Relaxed point defects in ZnAlSiSb3 (Cm)

Each is one defect in a periodic cell, named by the atoms that it adds and removes. Nearby atoms may have rearranged, and its site needn't be the most stable one. Unless it was free, the lattice is the bulk crystal's, which may come from another functional.

One interstitial Sb atom (Al8Sb25Si8Zn8, charge -3), relaxed in r2SCAN+rVV10:
49
Lattice="-2.5956 -8.5701 5.4913 -2.5956 8.5701 5.4913 -11.617 0 -5.4851" pbc="T T T"
Sb -12.221 -1.995 -3.989
Al -8.799 0.012 -3.507
Si -10.643 1.179 -2.406
Sb -8.423 -2.166 -2.108
Si -10.983 -2.305 -1.721
Sb -9.343 3.127 -1.439
Sb -4.431 -1.978 -0.485
Sb -11.723 -0.137 -0.476
Sb -11.817 4.496 -0.462
Sb -11.645 -4.42 -0.374
Zn -7.175 2.15 -0.099
Zn -14.217 -4.307 0.091
Zn -6.965 -2.022 0.085
Sb -7.649 -4.161 1.302
Sb -14.804 -2.131 1.36
Sb -7.737 0.077 1.36
Sb -0.671 2.126 1.366
Sb -14.751 2.216 1.381
Sb -7.725 4.261 1.439
Al -10.351 0.069 1.809
Al -10.394 4.424 1.774
Al -10.298 -4.413 1.946
Al -3.207 -2.06 1.896
Al -3.239 2.19 1.875
Sb -9.556 -6.896 2.602
Sb -3.825 -4.276 3.238
Sb -10.994 -2.101 3.18
Sb -10.958 2.23 3.216
Sb -3.962 0.062 3.283
Sb -3.898 4.343 3.282
Si -6.386 -4.249 3.541
Si -13.577 -2.091 3.624
Si -6.511 0.083 3.615
Si -13.505 2.145 3.635
Si -6.452 4.421 3.645
Sb -7.117 -2.149 4.943
Sb -14.342 0.006 4.865
Sb -7.102 -6.357 5.003
Sb -7.145 2.257 4.993
Zn -2.723 -8.497 5.392
Zn -9.666 -2.292 5.445
Zn -2.662 0.038 5.557
Zn -9.707 2.161 5.563
Zn -2.723 4.465 5.645
Sb -10.235 -0.111 6.697
Al -5.801 -2.155 7.263
Al -5.75 2.188 7.264
Sb -6.476 0.02 8.588
Si -9.005 0.076 8.942

One interstitial Sb atom (Al8Sb25Si8Zn8, charge +2, atomic moments summing to 0.5 μB), relaxed in r2SCAN+rVV10:
49
Lattice="-2.5956 -8.5701 5.4913 -2.5956 8.5701 5.4913 -11.617 0 -5.4851" pbc="T T T"
Sb -8.503 -2.056 -2.238
Si -11.046 -2.07 -1.948
Si -11.073 2.164 -1.941
Zn -6.79 2.149 -1.124
Sb -11.687 -4.219 -0.595
Sb -11.701 0.017 -0.517
Sb -11.698 4.317 -0.522
Zn -7.026 -2.155 -0.105
Sb -8.733 2.171 0.579
Sb -7.674 -4.233 1.317
Sb -14.814 -2.159 1.287
Sb -14.816 6.487 1.29
Sb -14.823 2.164 1.366
Sb -7.759 -0.271 1.552
Sb -7.76 4.606 1.555
Al -10.296 -4.113 1.654
Al -3.18 -2.081 1.825
Al -3.281 2.166 1.846
Al -10.441 -0.05 1.868
Al -10.443 4.381 1.866
Sb -11.259 -6.405 2.586
Sb -3.819 -4.248 3.172
Sb -11.05 2.167 3.24
Sb -11.095 -2.187 3.254
Sb -3.875 0.031 3.252
Sb -3.872 4.302 3.251
Si -6.347 -4.222 3.513
Si -13.639 -2.166 3.54
Si -13.59 2.163 3.598
Si -6.394 0.021 3.697
Si -6.391 4.309 3.696
Sb -6.933 -6.403 4.877
Sb -14.287 -0.023 4.898
Sb -7.074 -2.168 4.988
Sb -7.165 2.165 5.002
Sb -7.067 6.499 4.987
Zn -9.628 -2.079 5.395
Zn -2.62 -8.518 5.493
Zn -2.619 -4.292 5.487
Zn -9.742 2.168 5.503
Zn -2.633 0.035 5.561
Zn -2.631 4.293 5.563
Sb -3.29 -6.402 6.787
Sb -10.273 0.003 6.815
Al -12.894 -0.129 7.145
Al -5.774 -2.157 7.313
Al -5.797 2.164 7.282
Sb -6.41 0.007 8.667
Si -8.938 -0.015 9.007

One interstitial Sb atom (Al8Sb25Si8Zn8, charge -2, atomic moments summing to 0.4 μB), relaxed in r2SCAN+rVV10:
49
Lattice="-2.5956 -8.5701 5.4913 -2.5956 8.5701 5.4913 -11.617 0 -5.4851" pbc="T T T"
Sb -12.184 -2.045 -4.016
Al -8.894 -0.037 -3.5
Si -10.699 1.16 -2.396
Sb -8.412 -2.183 -2.098
Si -10.976 -2.335 -1.73
Sb -9.393 3.064 -1.361
Sb -4.434 -1.994 -0.487
Sb -11.746 -0.187 -0.48
Sb -11.755 4.54 -0.479
Sb -11.655 -4.419 -0.365
Zn -7.086 2.106 -0.128
Zn -14.221 -4.31 0.085
Zn -6.97 -2.019 0.096
Sb -7.682 -4.144 1.326
Sb -14.819 -2.141 1.346
Sb -7.742 0.086 1.346
Sb -0.681 2.128 1.359
Sb -14.748 2.216 1.383
Sb -7.687 4.241 1.4
Al -10.355 0.077 1.787
Al -10.349 4.413 1.772
Al -3.181 -2.076 1.88
Al -3.241 2.177 1.882
Al -10.329 -4.395 1.975
Sb -9.662 -6.916 2.561
Sb -3.844 -4.262 3.244
Sb -10.998 -2.075 3.194
Sb -10.953 2.234 3.21
Sb -3.952 0.045 3.272
Sb -3.901 4.34 3.255
Si -6.407 -4.23 3.553
Si -13.572 -2.049 3.59
Si -6.505 0.082 3.593
Si -13.496 2.165 3.634
Si -6.446 4.409 3.631
Sb -7.17 -2.111 4.947
Sb -14.312 0.028 4.857
Sb -7.052 -6.367 4.997
Sb -7.118 2.254 4.985
Zn -2.694 -8.502 5.417
Zn -9.749 -2.221 5.501
Zn -9.68 2.224 5.543
Zn -2.679 0.031 5.561
Zn -2.687 4.416 5.588
Sb -10.227 0.003 6.782
Al -5.812 -2.153 7.245
Al -5.751 2.197 7.278
Sb -6.436 0.013 8.607
Si -8.952 0.08 9

One interstitial Zn atom (Al8Sb24Si8Zn9, charge +2), relaxed in r2SCAN+rVV10:
49
Lattice="-2.5956 -8.5701 5.4913 -2.5956 8.5701 5.4913 -11.617 0 -5.4851" pbc="T T T"
Zn -11.602 0.018 -5.458
Sb -8.545 -2.145 -2.322
Si -11.103 -2.141 -1.911
Si -10.961 2.139 -1.924
Sb -11.642 4.293 -0.57
Sb -11.659 -4.301 -0.53
Sb -11.667 0.014 -0.524
Zn -7.112 -2.149 -0.066
Zn -7.075 2.018 -0.105
Zn -14.196 4.274 0.032
Sb -14.8 -6.429 1.336
Sb -7.696 -4.276 1.315
Sb -14.797 -2.15 1.321
Sb -7.696 -0.021 1.318
Sb -14.8 2.151 1.336
Sb -7.696 4.177 1.342
Al -10.311 -4.248 1.776
Al -10.312 -0.038 1.778
Al -3.184 2.139 1.796
Al -10.386 4.246 1.771
Al -3.196 -2.141 1.895
Zn -8.458 6.419 2.58
Sb -11.013 -6.392 3.178
Sb -3.884 -4.308 3.217
Sb -10.987 -2.144 3.241
Sb -3.881 0.022 3.227
Sb -11.013 2.106 3.18
Sb -3.827 4.279 3.206
Si -13.541 -2.142 3.549
Si -6.431 -4.266 3.552
Si -6.429 -0.022 3.554
Si -13.556 2.139 3.567
Si -6.362 4.228 3.587
Sb -14.24 -0.011 4.926
Sb -7.101 -6.387 4.967
Sb -7.11 -2.145 4.966
Sb -7.1 2.101 4.966
Sb -7.031 6.426 4.973
Zn -9.67 2.25 5.389
Zn -2.609 -4.296 5.51
Zn -9.676 -2.148 5.516
Zn -2.614 0.006 5.527
Sb -10.292 0.095 6.838
Sb -3.213 6.429 6.776
Al -5.78 -2.144 7.287
Al -12.98 0.035 7.265
Al -5.78 2.141 7.286
Sb -6.423 0.003 8.7
Si -8.958 0.055 9.082

One interstitial Zn atom (Al8Sb24Si8Zn9, charge +1, atomic moments summing to 0.5 μB), loosely relaxed in r2SCAN+rVV10:
49
Lattice="-2.5956 -8.5701 5.4913 -2.5956 8.5701 5.4913 -11.617 0 -5.4851" pbc="T T T"
Zn -11.596 -0.007 -5.455
Sb -8.516 -2.144 -2.282
Si -11.087 -2.141 -1.868
Si -10.951 2.132 -1.921
Sb -11.625 4.29 -0.552
Sb -11.692 -4.312 -0.518
Sb -11.7 0.025 -0.515
Zn -7.037 1.993 -0.093
Zn -7.134 -2.142 -0.005
Zn -14.188 4.286 0.032
Sb -14.81 -6.447 1.343
Sb -7.725 -4.273 1.341
Sb -14.8 -2.151 1.327
Sb -7.729 -0.017 1.348
Sb -14.809 2.159 1.341
Sb -7.654 4.143 1.291
Sb -14.814 6.423 1.326
Al -10.337 -4.276 1.785
Al -3.202 -2.142 1.818
Al -10.341 -0.014 1.786
Al -3.196 2.134 1.813
Al -10.324 4.28 1.777
Zn -8.458 6.424 2.484
Sb -10.996 -6.428 3.184
Sb -3.895 -4.286 3.207
Sb -10.99 -2.146 3.226
Sb -3.894 -0.002 3.213
Sb -11.001 2.142 3.179
Sb -3.833 4.286 3.21
Si -6.44 -4.269 3.558
Si -13.543 -2.141 3.557
Si -6.439 -0.02 3.562
Si -13.549 2.146 3.57
Si -6.375 4.23 3.566
Sb -14.226 -0.007 4.946
Sb -7.112 6.426 4.941
Sb -7.073 -6.405 4.96
Sb -7.115 -2.146 4.963
Sb -7.068 2.118 4.96
Zn -9.628 2.29 5.384
Zn -2.642 -4.308 5.513
Zn -9.68 -2.148 5.508
Zn -2.648 0.012 5.522
Sb -10.247 0.139 6.779
Al -5.784 -2.143 7.282
Al -12.918 0.003 7.271
Al -5.79 2.145 7.305
Sb -6.43 -0.003 8.705
Si -8.973 0.052 9.057

One interstitial Al atom (Al9Sb24Si8Zn8, charge +3), relaxed in r2SCAN+rVV10:
49
Lattice="-2.5956 -8.5701 5.4913 -2.5956 8.5701 5.4913 -11.617 0 -5.4851" pbc="T T T"
Zn -11.605 0.026 -5.455
Sb -8.552 -2.145 -2.329
Si -11.14 -2.142 -1.905
Si -10.97 2.138 -1.925
Sb -11.653 4.295 -0.584
Sb -11.663 -4.305 -0.531
Sb -11.671 0.015 -0.524
Zn -7.118 -2.145 -0.051
Zn -7.06 2.001 -0.137
Zn -14.201 4.266 0.036
Sb -14.796 -6.424 1.333
Sb -7.697 -4.282 1.318
Sb -14.793 -2.151 1.319
Sb -7.698 -0.007 1.318
Sb -14.795 2.144 1.333
Sb -7.706 4.177 1.355
Al -10.414 -8.514 1.761
Al -10.313 -4.24 1.771
Al -10.315 -0.049 1.773
Al -3.176 2.138 1.798
Al -10.415 4.224 1.759
Al -3.177 -2.142 1.946
Al -8.464 6.424 2.616
Sb -11.026 -6.377 3.177
Sb -3.883 -4.318 3.222
Sb -10.992 -2.147 3.242
Sb -3.88 0.029 3.231
Sb -11.024 2.09 3.179
Sb -3.815 4.279 3.203
Si -6.427 -4.258 3.55
Si -13.543 -2.144 3.545
Si -6.425 -0.03 3.55
Si -13.564 2.137 3.565
Si -6.343 4.214 3.598
Sb -14.251 -0.016 4.911
Sb -7.092 -6.373 4.971
Sb -7.103 -2.144 4.971
Sb -7.092 2.085 4.969
Sb -7.005 6.426 4.983
Zn -9.654 2.28 5.358
Zn -2.61 -4.292 5.512
Zn -9.667 -2.148 5.5
Zn -2.616 0 5.529
Sb -10.301 0.101 6.846
Sb -3.207 6.43 6.763
Al -5.771 -2.144 7.287
Al -5.771 2.141 7.287
Sb -6.409 0.002 8.695
Si -8.938 0.069 9.09

One interstitial Si atom (Al8Sb24Si9Zn8, charge +2), loosely relaxed in r2SCAN+rVV10:
49
Lattice="-2.5956 -8.5701 5.4913 -2.5956 8.5701 5.4913 -11.617 0 -5.4851" pbc="T T T"
Sb -8.386 -2.144 -2.216
Sb -8.435 2.163 -2.244
Si -10.95 -2.141 -1.917
Si -10.982 2.127 -1.901
Sb -11.634 -4.269 -0.521
Sb -11.641 -0.018 -0.517
Sb -11.693 4.259 -0.534
Zn -14.195 -4.286 0.03
Zn -14.2 -0.011 0.039
Zn -0.054 0.001 0.038
Zn -7.068 2.097 -0.03
Zn -7.1 -2.14 0.077
Sb -14.797 -6.415 1.345
Sb -14.8 -2.151 1.328
Sb -7.696 -4.305 1.355
Sb -7.699 0.017 1.365
Sb -14.801 2.121 1.351
Sb -7.702 4.227 1.366
Sb -14.813 6.43 1.352
Al -10.381 -8.537 1.827
Al -10.302 -4.332 1.792
Al -3.195 -2.143 1.834
Al -10.305 0.043 1.794
Al -3.193 2.136 1.802
Al -10.383 4.252 1.822
Sb -3.841 -4.298 3.224
Sb -10.992 -2.145 3.174
Sb -3.839 0.009 3.23
Sb -11.033 2.122 3.24
Sb -3.875 4.281 3.213
Si -6.386 -4.324 3.554
Si -13.582 -2.145 3.581
Si -6.383 0.032 3.559
Si -13.577 2.151 3.592
Si -6.413 4.323 3.614
Sb -6.966 -2.147 4.927
Sb -7.104 -6.435 4.957
Sb -14.284 0.02 4.961
Sb -7.098 2.148 4.955
Sb -7.134 6.424 5.01
Zn -9.454 -2.148 5.431
Zn -9.658 2.189 5.445
Zn -2.656 4.279 5.545
Si -11.87 -2.138 5.997
Sb -10.294 0.06 6.853
Al -5.777 -2.148 7.332
Al -5.791 2.142 7.294
Sb -6.475 -0.005 8.699
Si -9.013 -0.042 9.107

One interstitial Si atom (Al8Sb24Si9Zn8, charge +1, atomic moments summing to 0.4 μB), loosely relaxed in r2SCAN+rVV10:
49
Lattice="-2.5956 -8.5701 5.4913 -2.5956 8.5701 5.4913 -11.617 0 -5.4851" pbc="T T T"
Zn -11.615 -0.021 -5.436
Al -7.767 0.024 -3.638
Sb -8.427 2.177 -2.265
Sb -8.479 -2.146 -2.23
Si -11.033 -2.144 -1.851
Si -10.979 2.134 -1.927
Sb -11.704 -4.324 -0.533
Sb -11.703 0.032 -0.528
Sb -11.636 4.263 -0.522
Zn -7.055 2.092 -0.054
Zn -7.135 -2.146 0.025
Zn -14.208 4.305 0.051
Si -9.206 6.428 0.76
Sb -14.823 -6.438 1.334
Sb -7.705 -4.304 1.336
Sb -7.705 0.013 1.338
Sb -14.821 2.15 1.328
Sb -14.734 -2.145 1.374
Sb -7.671 4.209 1.375
Sb -14.814 6.425 1.369
Al -10.325 -4.327 1.732
Al -10.324 0.039 1.735
Al -3.206 -2.145 1.797
Al -3.208 2.135 1.824
Al -10.36 4.257 1.851
Sb -10.936 -2.145 3.094
Sb -3.868 -4.279 3.218
Sb -3.872 -0.012 3.218
Sb -11.022 2.107 3.227
Sb -3.85 4.299 3.221
Si -6.413 -4.302 3.549
Si -13.476 -2.143 3.633
Si -6.415 0.014 3.552
Si -13.576 2.142 3.562
Si -6.394 4.313 3.617
Sb -7.087 -6.427 4.959
Sb -6.994 -2.145 4.957
Sb -14.236 0.017 4.973
Sb -7.086 2.142 4.959
Sb -7.158 6.425 4.986
Zn -9.514 -2.139 5.358
Zn -9.65 2.186 5.438
Zn -2.647 -4.294 5.531
Zn -2.645 0.002 5.526
Sb -10.269 0.075 6.872
Al -5.723 -2.144 7.318
Al -5.801 2.144 7.315
Sb -6.446 -0.019 8.716
Si -8.989 -0.031 9.112

Sb in place of one Zn atom (Al8Sb25Si8Zn7, charge +1, atomic moments summing to 0.9 μB), relaxed in r2SCAN+rVV10:
48
Lattice="-2.5956 -8.5701 5.4913 -2.5956 8.5701 5.4913 -11.617 0 -5.4851" pbc="T T T"
Sb -8.344 -2.118 -2.276
Sb -8.344 2.115 -2.274
Si -10.869 -2.172 -1.841
Si -10.869 2.168 -1.843
Sb -11.556 -4.326 -0.509
Sb -11.617 -0.002 -0.535
Sb -11.557 4.321 -0.509
Zn -14.117 -4.215 -0.127
Zn -14.119 4.209 -0.124
Zn -7.093 -2.133 0.038
Zn -14.189 -0.005 0.001
Zn -7.092 2.13 0.04
Sb -0.51 -0.006 0.202
Sb -7.68 -4.302 1.295
Sb -14.76 -2.155 1.315
Sb -7.682 -0.002 1.344
Sb -14.759 2.146 1.315
Sb -7.68 4.3 1.295
Sb -14.878 -6.083 1.529
Sb -14.88 6.075 1.534
Al -10.27 -4.307 1.826
Al -3.289 -2.15 1.783
Al -10.286 -0.002 1.788
Al -3.287 2.148 1.784
Al -10.27 4.304 1.826
Sb -3.928 -4.296 3.186
Sb -10.939 -2.148 3.19
Sb -3.86 -0.001 3.205
Sb -10.938 2.145 3.19
Sb -3.928 4.295 3.187
Si -6.47 -4.305 3.546
Si -13.48 -2.151 3.539
Si -13.479 2.146 3.538
Si -6.47 4.3 3.546
Si -6.415 -0.001 3.564
Sb -7.13 -6.445 4.923
Sb -7.121 -2.151 4.924
Sb -14.304 -0.002 4.858
Sb -7.12 2.147 4.925
Sb -7.131 6.441 4.921
Zn -9.682 -2.13 5.486
Zn -9.681 2.128 5.485
Sb -10.362 -0.001 6.761
Al -5.756 -2.226 7.201
Al -12.981 -0.001 7.214
Al -5.755 2.224 7.202
Sb -6.577 -0.001 8.377
Si -9.094 -0.001 8.983

Zn in place of one Sb atom (Al8Sb23Si8Zn9, charge -2, atomic moments summing to 0.4 μB), relaxed in r2SCAN+rVV10:
48
Lattice="-2.5956 -8.5701 5.4913 -2.5956 8.5701 5.4913 -11.617 0 -5.4851" pbc="T T T"
Si -10.985 -2.03 -1.909
Si -10.985 2.029 -1.909
Zn -11.483 -0.001 -0.767
Sb -11.635 -4.205 -0.563
Sb -11.634 4.204 -0.563
Zn -7.162 -2.069 -0.009
Zn -0.02 -0.001 0.038
Zn -7.162 2.069 -0.009
Zn -13.71 -0.001 0.282
Sb -14.787 -6.379 1.307
Sb -7.702 -4.263 1.315
Sb -7.97 -0.001 1.336
Sb -7.702 4.262 1.315
Sb -14.788 6.377 1.308
Sb -14.77 -2.131 1.366
Sb -14.77 2.129 1.365
Al -10.763 -0.001 1.591
Al -10.327 -4.251 1.772
Al -3.176 -2.071 1.805
Al -3.175 2.07 1.805
Al -10.327 4.25 1.773
Sb -11.019 -6.393 3.164
Sb -3.879 -4.271 3.161
Sb -11.011 -2.116 3.215
Sb -11.011 2.115 3.214
Sb -3.879 4.269 3.162
Sb -11.02 6.393 3.164
Si -6.4 -0.001 3.444
Sb -3.746 0 3.398
Si -6.44 -4.299 3.562
Si -13.555 -2.2 3.627
Si -13.555 2.199 3.627
Si -6.44 4.297 3.562
Sb -7.11 -2.118 4.916
Sb -7.11 2.116 4.916
Sb -7.145 -6.459 4.973
Sb -14.243 0 4.951
Sb -7.145 6.458 4.972
Zn -2.596 -4.251 5.462
Zn -9.691 -2.145 5.499
Zn -9.691 2.144 5.498
Zn -2.595 4.249 5.462
Sb -10.307 0 6.821
Al -5.785 -2.134 7.249
Al -5.785 2.132 7.249
Al -12.932 0 7.291
Sb -6.47 -0.001 8.689
Si -9.03 -0.001 9.046

Al in place of one Sb atom (Al9Sb23Si8Zn8, charge -1, atomic moments summing to 0.4 μB), relaxed in r2SCAN+rVV10:
48
Lattice="-2.5956 -8.5701 5.4913 -2.5956 8.5701 5.4913 -11.617 0 -5.4851" pbc="T T T"
Zn -11.621 -0.001 -5.47
Si -11.015 -2.06 -1.899
Si -11.015 2.059 -1.9
Sb -11.628 -4.254 -0.561
Al -11.577 0 -0.598
Sb -11.628 4.253 -0.561
Zn -7.141 -2.105 -0.021
Zn -7.141 2.103 -0.019
Zn -14.076 -0.001 0.106
Sb -14.8 -6.409 1.312
Sb -7.715 -4.265 1.322
Sb -14.757 -2.167 1.344
Sb -7.808 -0.002 1.336
Sb -14.758 2.165 1.344
Sb -7.714 4.264 1.322
Sb -14.8 6.407 1.312
Al -10.493 -0.001 1.712
Al -10.336 -4.274 1.788
Al -3.195 -2.112 1.77
Al -3.195 2.111 1.77
Al -10.336 4.273 1.788
Sb -11.044 -6.421 3.185
Sb -3.875 -4.273 3.171
Sb -10.974 -2.135 3.23
Sb -10.974 2.134 3.229
Sb -3.874 4.272 3.171
Sb -11.045 6.42 3.184
Sb -3.837 -0.001 3.26
Si -6.434 -4.292 3.549
Si -6.424 -0.001 3.52
Si -6.433 4.291 3.55
Si -13.522 -2.166 3.597
Si -13.522 2.165 3.597
Sb -7.144 -6.44 4.945
Sb -7.107 -2.14 4.938
Sb -14.23 0 4.946
Sb -7.108 2.138 4.938
Sb -7.143 6.44 4.944
Zn -2.582 -4.295 5.462
Zn -9.685 -2.155 5.519
Zn -9.685 2.154 5.518
Zn -2.582 4.293 5.463
Sb -10.304 0 6.817
Al -5.773 -2.138 7.259
Al -12.926 0 7.289
Al -5.774 2.137 7.258
Sb -6.464 0 8.684
Si -9.026 0 9.039

Al in place of one Zn atom (Al17Sb48Si16Zn15, charge +1), relaxed in r2SCAN+rVV10:
96
Lattice="-5.1912 -8.5701 10.9827 5.1912 -8.5701 -10.9827 11.617 -8.5701 5.4851" pbc="T T T"
Al 5.192 -8.57 -10.977
Sb 8.431 -10.721 -7.782
Si 5.888 -10.702 -7.407
Sb 12.272 -14.988 -6.045
Sb 5.184 -12.854 -6.044
Sb 5.172 -8.569 -6.027
Zn 9.691 -14.998 -5.488
Zn 2.606 -12.845 -5.491
Zn 2.591 -8.57 -5.479
Zn 2.607 -4.297 -5.491
Sb 9.109 -12.855 -4.167
Sb 2.003 -10.715 -4.165
Sb 2.002 -6.427 -4.165
Al 13.57 -15.002 -3.712
Al 6.499 -12.851 -3.708
Al 6.506 -8.57 -3.702
Sb 12.92 -17.139 -2.29
Sb 5.817 -14.998 -2.297
Sb 12.931 -12.849 -2.3
Sb 5.82 -10.712 -2.296
Sb 5.82 -6.428 -2.296
Si 3.264 -14.968 -1.955
Si 10.367 -17.14 -1.942
Si 10.378 -12.859 -1.942
Si 3.271 -10.704 -1.942
Si 3.271 -6.436 -1.941
Sb 9.69 -19.282 -0.554
Sb 2.637 -17.139 -0.556
Sb 9.69 -14.997 -0.554
Sb 9.687 -10.713 -0.558
Sb 2.587 -12.841 -0.549
Sb 2.59 -8.569 -0.545
Sb 2.588 -4.297 -0.549
Zn 7.114 -14.995 -0.001
Zn 0.011 -12.822 -0.019
Zn 7.108 -10.718 -0.001
Zn 0.011 -8.57 -0.003
Zn 0.013 -4.318 -0.019
Sb 6.521 -17.141 1.313
Sb -0.603 -14.947 1.349
Sb 6.515 -12.858 1.319
Sb -0.596 -10.704 1.329
Sb 6.528 -8.57 1.317
Sb -0.595 -6.435 1.328
Sb -0.602 -2.192 1.348
Al 11.01 -19.273 1.773
Al 3.921 -17.14 1.815
Al 11.01 -15.007 1.773
Al 3.908 -12.847 1.781
Al 11.021 -10.749 1.762
Al 3.915 -8.57 1.78
Al 3.908 -4.293 1.781
Sb 10.313 -8.57 3.146
Sb 10.324 -21.412 3.188
Sb 10.33 -17.14 3.193
Sb 3.239 -14.988 3.2
Sb 10.325 -12.867 3.188
Sb 3.228 -10.708 3.192
Sb 3.227 -6.431 3.192
Si 7.775 -21.42 3.547
Si 7.78 -17.14 3.546
Si 7.775 -12.86 3.547
Si 0.696 -15.007 3.576
Si 0.679 -10.71 3.55
Si 7.756 -8.57 3.567
Si 0.679 -6.429 3.55
Sb 7.096 -19.278 4.937
Sb 7.096 -15 4.936
Sb -0.007 -12.853 4.938
Sb 7.081 -10.721 4.937
Sb -0.009 -8.569 4.94
Zn 4.525 -19.284 5.504
Zn 4.524 -14.997 5.504
Zn 4.5 -10.713 5.495
Zn -2.585 -8.571 5.487
Sb 3.921 -17.14 6.813
Sb 3.918 -12.855 6.816
Sb -3.183 -10.716 6.8
Sb 3.914 -8.57 6.813
Sb -3.183 -6.426 6.8
Al 8.411 -19.278 7.267
Al 8.412 -15.001 7.266
Al 1.308 -12.859 7.274
Al 8.379 -10.706 7.271
Al 1.304 -8.57 7.271
Sb 7.734 -17.139 8.683
Sb 7.739 -12.859 8.682
Sb 0.627 -10.712 8.686
Si 5.186 -17.139 9.041
Si 5.187 -12.851 9.04
Si -1.927 -10.741 9.027
Sb 4.496 -14.996 10.425
Zn 1.917 -14.993 10.982
Zn 1.923 -10.718 10.981
Sb 1.323 -12.854 12.302
Al 5.83 -14.962 12.745

Sb in place of one Si atom (Al16Sb49Si15Zn16, charge +1), relaxed in r2SCAN+rVV10:
96
Lattice="-5.1912 -8.5701 10.9827 5.1912 -8.5701 -10.9827 11.617 -8.5701 5.4851" pbc="T T T"
Sb 8.399 -10.718 -7.794
Si 5.85 -10.707 -7.432
Sb 5.179 -12.854 -6.053
Sb 12.271 -15.031 -6.036
Sb 5.172 -8.569 -6.039
Zn 2.612 -12.866 -5.479
Zn 9.621 -10.738 -5.47
Zn 2.596 -8.57 -5.485
Sb 9.089 -12.892 -4.154
Sb 2.023 -10.719 -4.169
Sb 2.024 -6.42 -4.169
Al 13.599 -15.006 -3.71
Al 6.478 -12.847 -3.718
Al 6.492 -8.57 -3.711
Sb 12.916 -17.139 -2.29
Sb 5.792 -14.991 -2.319
Sb 12.915 -12.881 -2.274
Sb 5.815 -10.711 -2.298
Sb 5.816 -6.428 -2.298
Si 10.367 -17.139 -1.941
Si 3.247 -14.995 -1.939
Si 10.364 -12.851 -1.934
Si 3.268 -10.715 -1.932
Si 3.268 -6.424 -1.932
Sb 9.68 -19.282 -0.554
Sb 2.54 -17.139 -0.569
Sb 9.68 -14.997 -0.553
Sb 2.574 -12.853 -0.548
Sb 9.675 -10.712 -0.549
Sb 2.608 -8.569 -0.539
Sb 2.574 -4.285 -0.548
Zn 7.1 -14.948 -0.044
Zn 0 -12.867 0.01
Zn 7.098 -10.707 -0.004
Zn 7.099 -6.432 -0.003
Zn -0.001 -4.274 0.009
Zn 0.046 -8.57 0.055
Sb 6.397 -17.142 1.128
Sb -0.603 -15.004 1.323
Sb 6.497 -12.847 1.323
Sb -0.59 -10.721 1.324
Sb 6.511 -8.57 1.32
Sb -0.591 -6.419 1.324
Sb -0.604 -2.138 1.324
Al 11.03 -19.335 1.748
Al 11.031 -14.945 1.748
Al 3.823 -17.14 1.772
Al 3.888 -12.849 1.781
Al 11.002 -10.708 1.774
Al 3.912 -8.57 1.793
Al 3.887 -4.291 1.781
Sb 10.326 -21.437 3.202
Sb 10.537 -17.14 3.158
Sb 3.207 -14.991 3.189
Sb 10.325 -12.843 3.202
Sb 3.217 -10.709 3.194
Sb 10.316 -8.569 3.184
Sb 3.216 -6.43 3.194
Si 7.776 -21.49 3.54
Si 7.775 -12.79 3.54
Si 7.773 -8.569 3.54
Sb 7.763 -17.14 3.56
Si 0.659 -15.001 3.551
Si 0.671 -10.708 3.555
Si 0.67 -6.431 3.555
Sb -0.012 -12.854 4.931
Sb 7.081 -10.677 4.946
Sb -0.025 -8.569 4.94
Sb 7.023 -19.476 5.055
Sb 7.021 -14.803 5.054
Zn 4.427 -14.972 5.514
Zn -2.579 -12.844 5.504
Zn 4.501 -10.693 5.487
Zn 11.582 -8.572 5.479
Zn 4.499 -6.445 5.487
Sb 3.916 -17.141 6.814
Sb 3.898 -12.817 6.828
Sb -3.2 -10.71 6.812
Sb 3.899 -8.569 6.823
Sb -3.2 -6.429 6.812
Al 8.435 -19.304 7.328
Al 8.434 -14.976 7.327
Al 1.287 -12.862 7.265
Al 8.407 -10.704 7.273
Al 1.291 -8.57 7.27
Sb 7.718 -17.139 8.678
Sb 7.724 -12.828 8.708
Sb 0.601 -10.718 8.664
Si 5.17 -17.139 9.048
Si 5.173 -12.858 9.048
Si -1.944 -10.714 9.043
Sb 4.485 -14.997 10.434
Zn 1.91 -10.766 10.939
Zn 9.014 -17.139 10.977
Sb 1.304 -12.865 12.308
Al 5.811 -15.002 12.757
